Relaxed surfaces of Pd17Se15 (Pm-3m)

Miller indices refer to the conventional cell with roughly a = 10.7 Å. A slab's termination, or an adsorbate's site, needn't be the most stable one. Unless it was free, the lattice is the bulk crystal's, which may come from another functional.

A (100) slab (34 Pd and 30 Se atoms), relaxed in r2SCAN with the first 24 atoms held:
64
Lattice="10.6951 0 0 0 10.6951 0 0 0 23.3693" pbc="T T F"
Se 2.461 0 9.601
Se 8.234 0 9.601
Se 0 2.461 9.601
Se 0 8.234 9.601
Pd 0 0 9.709
Se 5.348 5.348 9.906
Pd 3.758 1.606 10.898
Pd 6.937 1.606 10.898
Pd 1.606 3.758 10.898
Pd 9.089 3.758 10.898
Pd 1.606 6.937 10.898
Pd 9.089 6.937 10.898
Pd 3.758 9.089 10.898
Pd 6.937 9.089 10.898
Pd 0 0 12.488
Se 1.812 1.812 12.488
Se 8.883 1.812 12.488
Se 5.348 2.766 12.488
Se 2.766 5.348 12.488
Pd 5.348 5.348 12.488
Se 7.929 5.348 12.488
Se 5.348 7.929 12.488
Se 1.812 8.883 12.488
Se 8.883 8.883 12.488
Se 2.436 2.436 6.988
Se 8.259 2.436 6.988
Se 2.436 8.259 6.988
Se 8.259 8.259 6.988
Pd 2.543 0 7.238
Pd 8.152 0 7.238
Pd 0 2.543 7.238
Pd 0 8.152 7.238
Pd 5.348 0 7.378
Pd 0 5.348 7.378
Pd 3.766 3.766 8.68
Pd 6.929 3.766 8.68
Pd 3.766 6.929 8.68
Pd 6.929 6.929 8.68
Se 5.348 1.876 8.926
Se 1.876 5.348 8.926
Se 8.82 5.348 8.926
Se 5.348 8.82 8.926
Pd 3.748 1.537 14.044
Pd 6.947 1.537 14.044
Pd 1.537 3.748 14.044
Pd 9.158 3.748 14.044
Pd 1.537 6.947 14.044
Pd 9.158 6.947 14.044
Pd 3.748 9.158 14.044
Pd 6.947 9.158 14.044
Se 5.348 5.348 15.008
Pd 0 0 15.188
Se 2.464 0 15.459
Se 8.231 0 15.459
Se 0 2.464 15.459
Se 0 8.231 15.459
Pd 3.807 3.807 15.863
Pd 6.888 3.807 15.863
Pd 3.807 6.888 15.863
Pd 6.888 6.888 15.863
Se 5.348 1.826 15.96
Se 1.826 5.348 15.96
Se 8.869 5.348 15.96
Se 5.348 8.869 15.96
